Relaxed point defects in DyNbO4 (I41/a)

Each is one defect in a periodic cell, named by the atoms that it adds and removes. Nearby atoms may have rearranged, and its site needn't be the most stable one. Unless it was free, the lattice is the bulk crystal's, which may come from another functional.

One interstitial Li atom (Dy10LiNb10O40, charge +1), loosely relaxed in HSE06:
61
Lattice="7.7867 2.5956 -5.4826 -2.5956 7.7867 -5.4826 7.7867 2.5956 5.4826" pbc="T T T"
O 4.241 7.777 -7.904
O 6.112 10.41 -7.832
Dy 7.772 6.478 -6.898
Nb 5.196 9.06 -6.897
O 6.543 8.194 -5.927
O 9.156 10.023 -5.912
O 1.435 8.086 -5.798
O 11.779 10.716 -5.187
O 1.317 5.546 -5.143
O 6.425 5.556 -5.139
O 3.977 7.389 -5.134
O 9.078 7.411 -5.147
O -1.203 7.513 -5.116
O 6.613 10.803 -4.984
Dy 2.56 3.964 -4.16
Dy 7.836 8.991 -4.159
Nb 10.478 11.645 -4.195
Dy 7.745 3.907 -4.095
Nb 0.046 6.474 -4.116
Nb 5.201 6.47 -4.05
Nb 10.353 6.477 -4.129
Dy 2.658 9.037 -4.094
O -0.969 5.212 -3.159
O 11.366 7.73 -3.161
O 9.493 10.36 -3.248
O 6.105 2.554 -3.098
O 4.209 5.136 -3.131
O 9.425 5.195 -3.108
O 0.977 7.761 -3.105
O 6.197 7.802 -3.125
O 1.611 5.189 -2.422
O 6.77 5.207 -2.426
O 3.633 7.73 -2.422
O 8.786 7.766 -2.42
O 13.951 7.751 -2.423
O 3.394 2.504 -2.282
O 12.085 5.128 -2.343
O 7.007 10.442 -2.281
Dy 5.137 3.837 -1.393
Dy 10.391 3.881 -1.388
Nb 2.614 6.464 -1.44
Nb 7.782 6.485 -1.449
Nb 12.991 6.48 -1.406
Dy 5.264 9.104 -1.39
Dy 10.412 9.065 -1.418
Nb 2.608 1.28 -1.08
O 3.849 5.489 -0.406
O 9.028 5.528 -0.435
O 6.545 7.446 -0.406
O 11.64 7.351 -0.445
O 1.189 2.271 -0.309
O 6.575 2.258 -0.336
O 14.214 5.495 -0.333
O 6.399 4.816 0.3
O 3.82 2.835 0.367
O 11.576 4.751 0.498
Nb 7.704 3.895 1.292
Dy 5.2 6.47 1.314
Li 10.385 3.886 1.804
O 8.696 5.183 2.234
O 6.9 2.59 2.382

One interstitial Li atom (Dy10LiNb10O40, atomic moments summing to 0.9 μB), loosely relaxed in HSE06:
61
Lattice="7.7867 2.5956 -5.4826 -2.5956 7.7867 -5.4826 7.7867 2.5956 5.4826" pbc="T T T"
O 4.23 7.864 -7.801
O 6.159 10.325 -7.829
Dy 7.787 6.469 -6.834
Nb 5.192 9.101 -6.784
O 1.341 8.178 -5.903
O 9.061 9.887 -5.933
O 6.45 8.061 -5.809
O 1.294 5.525 -5.13
O 6.446 5.5 -5.079
O -1.26 7.471 -5.073
O 3.894 7.458 -5.127
O 6.494 10.665 -5.125
O 9.071 7.365 -4.984
O 11.689 10.8 -4.985
Li 10.381 9.088 -4.678
Dy 2.562 3.857 -4.128
Dy 7.786 3.893 -4.068
Nb -0.014 6.434 -4.117
Nb 5.204 6.543 -4.123
Dy 2.624 9.124 -4.127
Dy 7.738 9.06 -4.12
Nb 10.372 6.411 -4.035
Nb 10.391 11.764 -4.04
O 11.237 7.919 -3.244
O 9.523 10.259 -3.247
O 6.125 2.701 -3.067
O 9.444 5.087 -3.067
O -0.956 5.175 -3.098
O 4.162 5.29 -3.137
O 1.022 7.697 -3.137
O 6.141 7.801 -3.099
O 3.578 2.52 -2.419
O 1.59 4.99 -2.421
O 6.815 5.246 -2.35
O 11.991 5.275 -2.418
O 3.591 7.996 -2.414
O 8.746 7.709 -2.32
O 13.842 7.84 -2.321
O 6.92 10.325 -2.323
Nb 2.595 6.491 -1.739
Nb 2.582 1.301 -1.356
Dy 5.191 9.102 -1.351
Dy 10.38 9.087 -1.372
Dy 10.451 3.791 -1.344
Dy 5.119 3.997 -1.344
Nb 7.781 6.472 -1.306
Nb 12.989 6.488 -1.348
O 3.91 5.684 -0.451
O 1.292 2.239 -0.354
O 11.634 7.402 -0.416
O 6.51 2.328 -0.327
O 9.058 5.46 -0.329
O 14.276 5.539 -0.35
O 6.524 7.506 -0.328
O 3.87 2.98 0.356
O 11.7 4.812 0.353
O 6.479 4.907 0.359
Nb 7.785 3.893 1.286
Dy 5.236 6.514 1.364
O 6.857 2.698 2.38
O 8.714 5.089 2.379

One interstitial Li atom (Dy10LiNb10O40, charge -1), loosely relaxed in HSE06:
61
Lattice="7.7867 2.5956 -5.4826 -2.5956 7.7867 -5.4826 7.7867 2.5956 5.4826" pbc="T T T"
O 4.217 7.874 -7.787
O 6.15 10.305 -7.827
Dy 7.779 6.461 -6.836
Nb 5.189 9.094 -6.76
O 1.346 8.183 -5.905
O 9.032 9.859 -5.93
O 6.446 8.037 -5.784
O 1.304 5.525 -5.113
O 6.464 5.452 -5.099
O -1.28 7.501 -5.084
O 3.883 7.464 -5.107
O 6.497 10.653 -5.137
O 9.07 7.351 -4.966
O 11.694 10.808 -4.968
Li 10.381 9.087 -4.728
Dy 2.555 3.872 -4.125
Dy 7.786 3.89 -4.068
Nb -0.054 6.424 -4.133
Nb 5.251 6.549 -4.146
Dy 2.629 9.112 -4.124
Dy 7.749 9.059 -4.123
Nb 10.378 6.406 -4.016
Nb 10.392 11.768 -4.029
O 11.229 7.93 -3.242
O 9.531 10.253 -3.245
O 6.108 2.732 -3.079
O -0.96 5.146 -3.079
O 9.458 5.056 -3.079
O 4.13 5.35 -3.15
O 1.042 7.647 -3.148
O 6.144 7.835 -3.079
O 3.575 2.53 -2.42
O 1.601 4.933 -2.38
O 6.82 5.268 -2.358
O 11.992 5.273 -2.417
O 3.572 8.057 -2.371
O 8.763 7.701 -2.306
O 13.832 7.83 -2.331
O 6.932 10.334 -2.332
Nb 2.597 6.489 -1.808
Nb 2.586 1.305 -1.356
Dy 5.199 9.106 -1.354
Dy 10.383 9.09 -1.352
Dy 10.483 3.747 -1.347
Dy 5.088 4.043 -1.35
Nb 7.784 6.476 -1.288
Nb 12.986 6.487 -1.343
O 1.291 2.242 -0.365
O 14.273 5.526 -0.357
O 3.941 5.712 -0.446
O 11.627 7.399 -0.417
O 6.507 2.34 -0.326
O 9.061 5.45 -0.329
O 6.531 7.526 -0.306
O 6.476 4.917 0.343
O 3.878 2.993 0.357
O 11.692 4.803 0.353
Nb 7.784 3.893 1.26
Dy 5.227 6.511 1.36
O 6.87 2.702 2.368
O 8.701 5.085 2.366
